Relaxed structures: Pnma LaYO3(001) on R-3m KPrS2(10-14)

2 cells of LaYO3(001) on 3 of KPrS2(10-14), with [010] along [20-2-1]; the film is strained by +3.9% and +3.3% in the plane and −3.0% along its normal. The learned potential PET-MAD placed the film on the substrate, for up to three pairs of terminations. DFT then relaxed up to 6 Å on each side of the interface, with the rest of the substrate held and the rest of the film rigid, and the same atoms of each slab alone.

The interface (18 K, 28 La, 84 O, 18 Pr, 36 S and 28 Y atoms), relaxed in r2SCAN+rVV10:
212
Lattice="0 8.7677 0 -12.6218 0 0 0 0 50.4" pbc="T T F"
S -12.62 1.022 6.961
S -8.413 1.022 6.961
S -4.206 1.022 6.961
K -10.515 7.359 7.028
K -6.308 7.359 7.028
K -2.101 7.359 7.028
Pr -10.518 2.86 7.212
Pr -6.311 2.86 7.212
Pr -2.104 2.86 7.212
S -8.415 4.882 7.256
S -4.208 4.882 7.256
S 0 4.882 7.256
S -10.519 3.033 10.018
S -6.312 3.033 10.018
S -2.105 3.033 10.018
K -8.416 0.628 10.133
K -4.209 0.628 10.133
K -0.002 0.628 10.133
Pr -8.417 5.048 10.121
Pr -4.209 5.048 10.121
Pr -0.002 5.048 10.121
S -10.523 7.008 10.281
S -6.316 7.008 10.281
S -2.109 7.008 10.281
S -8.414 5.134 13.047
S -4.207 5.134 13.047
S 0 5.134 13.047
K -10.518 2.711 13.2
K -6.311 2.711 13.2
K -2.104 2.711 13.2
Pr -10.518 7.095 13.2
Pr -6.311 7.095 13.2
Pr -2.104 7.095 13.2
S -8.414 0.288 13.354
S -4.207 0.288 13.354
S 0 0.288 13.354
S -10.518 7.153 16.08
S -6.311 7.153 16.08
S -2.104 7.153 16.08
Pr -8.414 0.346 16.234
Pr -4.207 0.346 16.234
Pr 0 0.346 16.234
K -8.414 4.73 16.234
K -4.207 4.73 16.234
K 0 4.73 16.234
S -10.518 2.307 16.387
S -6.311 2.307 16.387
S -2.104 2.307 16.387
S -8.402 0.425 19.134
S -0.003 0.428 19.09
S -4.224 0.427 19.155
Pr -10.479 2.385 19.247
Pr -2.143 2.373 19.243
S -0.006 4.394 19.23
K -2.159 6.798 19.226
K -10.464 6.789 19.253
Pr -6.321 2.418 19.367
K -6.318 6.763 19.418
S -8.409 4.344 19.474
S -4.211 4.342 19.472
Pr -12.613 4.571 21.91
S -10.696 2.504 22.089
S -1.943 2.522 22.109
K -0.005 0.069 22.156
K -8.576 0.099 22.29
K -4.045 0.128 22.405
S -6.345 2.44 22.377
S -2.036 6.472 22.407
Pr -8.564 4.407 22.518
Pr -4.094 4.429 22.466
S -10.592 6.393 22.5
S -6.385 6.245 23.106
O -3.391 4.207 24.593
O -9.09 4.208 24.743
O -9.221 0.388 24.859
O -2.937 0.536 24.922
La -8.387 6.924 25.433
La -2.155 6.876 25.404
La -1.817 2.535 25.469
La -7.971 2.191 25.613
Y -11.174 4.584 25.706
Y -11.236 0.226 25.791
Y -4.907 0.294 25.861
Y -5.144 4.709 25.852
O -10.723 6.775 25.87
O -4.402 6.874 25.853
O -11.874 2.411 26.021
O -5.594 2.472 26.253
O -0.832 5.049 26.355
O -0.659 8.293 26.631
O -7.048 8.545 26.606
O -7.053 5.436 26.754
O -10.483 0.084 27.746
O -8.641 2.439 27.735
O -2.327 2.448 27.668
O -10.504 4.738 27.692
O -4.171 4.841 27.736
O -4.18 0.096 27.808
La -11.752 6.811 28.298
Y -1.993 4.634 28.442
La -5.467 6.858 28.361
Y -8.304 0.254 28.528
Y -1.97 0.27 28.453
Y -8.305 4.639 28.477
La -11.099 2.456 28.624
La -4.775 2.468 28.666
O -1.63 6.819 29.088
O -7.984 6.852 29.163
O -6.479 0.919 29.646
O -0.17 0.932 29.622
O -6.475 4.007 29.628
O -0.15 4.019 29.594
O -9.522 0.908 30.243
O -3.211 0.908 30.243
O -9.519 4.021 30.244
O -3.208 4.021 30.244
O -11.04 6.846 30.594
O -4.73 6.846 30.594
La -7.934 2.464 31.203
La -1.623 2.464 31.203
Y -11.427 0.272 31.333
Y -5.116 0.272 31.333
Y -11.425 4.653 31.333
Y -5.114 4.653 31.333
La -8.61 6.844 31.466
La -2.3 6.844 31.466
O -11.812 2.463 32.071
O -5.501 2.463 32.071
O -7.023 5.285 32.419
O -0.712 5.285 32.419
O -7.027 8.407 32.418
O -0.716 8.407 32.418
O -10.174 5.288 33.088
O -3.863 5.288 33.088
O -10.175 8.403 33.088
O -3.864 8.403 33.088
O -8.655 2.464 33.438
O -2.344 2.464 33.438
La -11.761 6.845 34.048
La -5.45 6.845 34.048
Y -8.27 0.272 34.178
Y -1.959 0.272 34.178
Y -8.268 4.655 34.178
Y -1.957 4.655 34.178
La -11.085 2.464 34.307
La -4.774 2.464 34.307
O -7.883 6.847 34.917
O -1.572 6.847 34.917
O -6.362 0.906 35.265
O -0.051 0.906 35.265
O -6.357 4.024 35.263
O -0.046 4.024 35.263
O -9.522 0.908 35.934
O -3.211 0.908 35.934
O -9.519 4.021 35.935
O -3.208 4.021 35.935
O -11.04 6.846 36.285
O -4.73 6.846 36.285
La -7.934 2.464 36.894
La -1.623 2.464 36.894
Y -11.427 0.272 37.024
Y -5.116 0.272 37.024
Y -11.425 4.653 37.024
Y -5.114 4.653 37.024
La -8.61 6.844 37.157
La -2.3 6.844 37.157
O -11.812 2.463 37.762
O -5.501 2.463 37.762
O -7.023 5.285 38.11
O -0.712 5.285 38.11
O -7.027 8.407 38.109
O -0.716 8.407 38.109
O -10.174 5.288 38.779
O -3.863 5.288 38.779
O -10.175 8.403 38.779
O -3.864 8.403 38.779
O -8.621 2.463 39.174
O -2.311 2.463 39.174
La -11.824 6.846 39.708
La -5.513 6.846 39.708
Y -8.298 0.282 39.889
Y -1.987 0.282 39.889
Y -8.297 4.642 39.888
Y -1.986 4.642 39.888
La -11.061 2.462 40.053
La -4.75 2.462 40.053
O -7.936 6.845 40.623
O -1.625 6.845 40.623
O -12.47 0.539 40.657
O -6.159 0.539 40.657
O -12.469 4.387 40.659
O -6.158 4.387 40.659
O -9.601 0.971 41.663
O -3.29 0.971 41.663
O -9.599 3.962 41.669
O -3.288 3.962 41.669
O -11.021 6.845 42.353
O -4.71 6.845 42.353
Y -11.707 0.268 42.597
Y -5.396 0.268 42.597
Y -11.703 4.654 42.598
Y -5.392 4.654 42.598
O -12.097 2.461 42.84
O -5.786 2.461 42.84
La -8.522 6.843 42.814
La -2.211 6.843 42.814
La -8.127 2.466 42.863
La -1.816 2.466 42.863
O -7.429 0.022 43.402
O -1.118 0.022 43.402
O -7.424 4.894 43.408
O -1.113 4.894 43.408

The strained slab of Pnma LaYO3(001) alone (28 La, 84 O and 28 Y atoms), relaxed in r2SCAN+rVV10:
140
Lattice="0 8.7677 0 -12.6218 0 0 0 0 32" pbc="T T F"
O -9.167 0.536 6.771
O -2.853 0.541 6.773
O -9.164 4.432 6.773
O -2.855 4.438 6.771
O -10.803 6.87 7.332
O -4.489 6.873 7.338
La -8.067 2.484 7.38
La -1.756 2.491 7.38
La -8.463 6.875 7.359
La -2.15 6.871 7.356
Y -11.198 0.293 7.594
Y -4.884 0.296 7.595
Y -11.195 4.679 7.594
Y -4.887 4.682 7.595
O -11.851 2.487 7.865
O -5.54 2.489 7.865
O -0.65 5.345 8.509
O -6.959 5.351 8.511
O -6.961 8.4 8.51
O -0.649 8.393 8.512
O -10.407 0.01 9.52
O -4.098 0.016 9.523
O -10.407 4.964 9.521
O -4.097 4.962 9.522
O -8.654 2.488 9.555
O -2.341 2.489 9.555
La -11.813 6.871 10.139
La -5.501 6.873 10.139
Y -8.272 0.294 10.3
Y -1.961 0.295 10.298
Y -8.271 4.682 10.297
Y -1.961 4.683 10.298
La -11.07 2.488 10.479
La -4.759 2.489 10.479
O -7.944 6.872 10.977
O -1.634 6.872 10.976
O -6.435 0.964 11.426
O -0.124 0.965 11.425
O -6.435 4.013 11.426
O -0.123 4.014 11.425
O -9.527 0.934 12.063
O -3.216 0.934 12.063
O -9.524 4.047 12.064
O -3.213 4.047 12.064
O -11.046 6.872 12.414
O -4.735 6.872 12.414
La -7.939 2.49 13.023
La -1.629 2.49 13.023
Y -11.432 0.297 13.153
Y -5.121 0.297 13.153
Y -11.43 4.679 13.153
Y -5.119 4.679 13.153
La -8.616 6.87 13.286
La -2.305 6.87 13.286
O -11.817 2.489 13.891
O -5.506 2.489 13.891
O -7.028 5.311 14.239
O -0.718 5.311 14.239
O -7.032 8.433 14.238
O -0.721 8.433 14.238
O -10.179 5.314 14.908
O -3.868 5.314 14.908
O -10.18 8.429 14.908
O -3.869 8.429 14.908
O -8.66 2.49 15.258
O -2.349 2.49 15.258
La -11.766 6.87 15.868
La -5.455 6.87 15.868
Y -8.275 0.297 15.998
Y -1.964 0.297 15.998
Y -8.273 4.681 15.998
Y -1.962 4.681 15.998
La -11.091 2.49 16.127
La -4.78 2.49 16.127
O -7.888 6.873 16.737
O -1.577 6.873 16.737
O -6.367 0.932 17.085
O -0.056 0.932 17.085
O -6.362 4.05 17.083
O -0.051 4.05 17.083
O -9.527 0.934 17.754
O -3.216 0.934 17.754
O -9.524 4.047 17.755
O -3.213 4.047 17.755
O -11.046 6.872 18.105
O -4.735 6.872 18.105
La -7.939 2.49 18.714
La -1.629 2.49 18.714
Y -11.432 0.297 18.844
Y -5.121 0.297 18.844
Y -11.43 4.679 18.844
Y -5.119 4.679 18.844
La -8.616 6.87 18.977
La -2.305 6.87 18.977
O -11.817 2.489 19.582
O -5.506 2.489 19.582
O -7.028 5.311 19.93
O -0.718 5.311 19.93
O -7.032 8.433 19.929
O -0.721 8.433 19.929
O -10.179 5.314 20.599
O -3.868 5.314 20.599
O -10.18 8.429 20.599
O -3.869 8.429 20.599
O -8.627 2.489 20.994
O -2.316 2.489 20.994
La -11.829 6.872 21.528
La -5.518 6.872 21.528
Y -8.303 0.308 21.709
Y -1.992 0.308 21.709
Y -8.302 4.668 21.708
Y -1.991 4.668 21.708
La -11.066 2.488 21.873
La -4.756 2.488 21.873
O -7.941 6.871 22.444
O -1.631 6.871 22.444
O -12.475 0.565 22.477
O -6.164 0.565 22.477
O -12.474 4.413 22.479
O -6.163 4.413 22.479
O -9.606 0.997 23.483
O -3.295 0.997 23.483
O -9.604 3.988 23.489
O -3.293 3.988 23.489
O -11.027 6.871 24.173
O -4.716 6.871 24.173
Y -11.712 0.293 24.417
Y -5.401 0.293 24.417
Y -11.708 4.679 24.419
Y -5.397 4.679 24.419
La -8.527 6.868 24.634
La -2.216 6.868 24.634
O -12.102 2.487 24.66
La -8.132 2.491 24.683
O -5.791 2.487 24.66
La -1.821 2.491 24.683
O -7.434 0.048 25.223
O -1.123 0.048 25.223
O -7.429 4.92 25.229
O -1.118 4.92 25.229
